Relaxed point defects in Sr2SiTe3Mg2Li2 (Pm)

Each is one defect in a periodic cell, named by the atoms that it adds and removes. Nearby atoms may have rearranged, and its site needn't be the most stable one. Unless it was free, the lattice is the bulk crystal's, which may come from another functional.

One Te vacancy (Li12Mg12Si6Sr12Te17), relaxed in r2SCAN:
59
Lattice="-8.0224 0 -7.7145 8.1217 0 -7.7621 0.0992 -13.7973 -15.4766" pbc="T T T"
Sr 0.265 -13.794 -30.805
Mg 2.842 -13.552 -26.327
Li -1.294 -11.498 -26.156
Te -2.529 -13.787 -25.152
Te 5.511 -13.779 -25.171
Sr 0.203 -9.178 -23.06
Sr -3.966 -11.498 -22.994
Sr 4.134 -11.498 -23.045
Si 2.803 -13.793 -21.26
Si 2.803 -9.203 -21.26
Si -5.276 -13.783 -21.198
Te -1.203 -11.498 -21.18
Te 6.859 -11.498 -21.176
Te -1.206 -6.9 -21.16
Mg -6.444 -11.498 -20.487
Mg 1.646 -11.498 -20.545
Mg 1.655 -6.895 -20.537
Li 5.379 -9.187 -20.398
Li -2.728 -9.19 -20.326
Mg 2.884 -13.786 -18.656
Mg 2.884 -9.21 -18.656
Mg -5.28 -9.444 -18.565
Li -1.298 -11.498 -18.381
Li -1.307 -6.912 -18.375
Te 1.457 -11.498 -17.51
Te 1.463 -6.906 -17.504
Te -2.61 -9.217 -17.409
Te 5.493 -9.208 -17.438
Te -2.583 -4.599 -17.405
Sr 0.166 -9.202 -15.328
Sr -3.991 -6.904 -15.282
Sr 4.064 -6.902 -15.276
Sr 0.177 -4.599 -15.31
Si 2.747 -9.213 -13.483
Si -5.313 -4.599 -13.488
Si 2.755 -4.599 -13.48
Te -1.247 -6.9 -13.42
Te -1.247 -2.298 -13.42
Mg 1.626 -6.92 -12.744
Mg 1.626 -2.278 -12.744
Li -2.74 -4.599 -12.629
Li 5.327 -4.599 -12.637
Li -2.743 -0.012 -12.636
Mg -5.236 -4.599 -10.89
Mg 2.831 -4.599 -10.884
Li 6.715 -2.287 -10.66
Li -1.337 -6.895 -10.636
Li -1.337 -2.303 -10.636
Te 1.412 -6.941 -9.754
Te 1.412 -2.257 -9.754
Te -2.651 -4.599 -9.662
Te -6.659 -2.292 -9.742
Sr 0.117 -4.599 -7.609
Sr 4.031 -2.295 -7.567
Sr 0.103 -0.02 -7.583
Sr -4.057 -2.296 -7.513
Te -1.305 -2.299 -5.684
Mg 1.555 -2.303 -5.061
Li -2.828 -0.008 -4.85
